Relaxed point defects in BaGa2Ge2O8 (C2/c)

Each is one defect in a periodic cell, named by the atoms that it adds and removes. Nearby atoms may have rearranged, and its site needn't be the most stable one. Unless it was free, the lattice is the bulk crystal's, which may come from another functional.

One interstitial Ag atom (AgBa4Ga8Ge8O32), relaxed in r2SCAN with the lattice free:
53
Lattice="-1.7266 0 8.7945 -6.9275 -6.8054 0.015 -3.4531 -13.6107 17.589" pbc="T T T"
O -5.896 -5.909 3.32
Ge -1.891 -1.811 4.23
O -7.081 -8.51 4.349
O -2.356 -3.395 4.822
O -6.083 -5.163 6.16
Ba -3.872 -3.378 6.969
O -6.763 -7.669 7.765
Ga -6.591 -5.871 7.787
O -7.157 -10.201 8.371
O -5.208 -5.132 8.771
O -2.528 -5.125 8.817
O -2.431 -1.705 8.845
Ga -7.647 -11.843 9.032
Ge -7.621 -8.617 8.963
Ge -3.876 -5.811 9.707
O -3.741 -7.538 9.798
O -6.991 -8.464 10.582
O -7.013 -11.882 10.739
O -4.226 -5.077 11.249
Ba -4.8 -10.179 11.353
O -7.499 -14.344 12.19
Ga -7.46 -7.711 12.181
Ge -7.364 -12.617 12.281
Ga -3.592 -5.037 12.956
O -8.711 -11.931 13.171
O -6.031 -11.938 13.217
O -6.066 -8.42 13.17
O -3.383 -8.423 13.208
Ga -8.482 -15.309 13.393
Ge -4.74 -7.716 14.093
Ga -4.649 -12.676 14.201
O -4.593 -5.993 14.165
Ba -7.368 -10.183 15.019
O -7.876 -15.253 15.13
Ag -9.947 -16.984 15.399
O -5.09 -8.448 15.653
O -5.156 -11.968 15.828
O -8.373 -12.799 16.617
Ge -8.225 -14.521 16.689
Ga -4.483 -8.504 17.39
O -9.688 -18.667 17.542
Ge -4.515 -11.768 17.453
O -9.583 -15.228 17.574
O -6.9 -15.226 17.612
O -4.991 -10.167 18.013
Ga -5.506 -14.516 18.602
O -5.343 -12.714 18.668
Ba -8.165 -16.984 19.429
O -5.975 -15.269 20.2
O -9.701 -16.972 21.563
O -5.005 -11.862 22.034
Ge -10.177 -18.573 22.124
O -6.203 -14.474 23.017
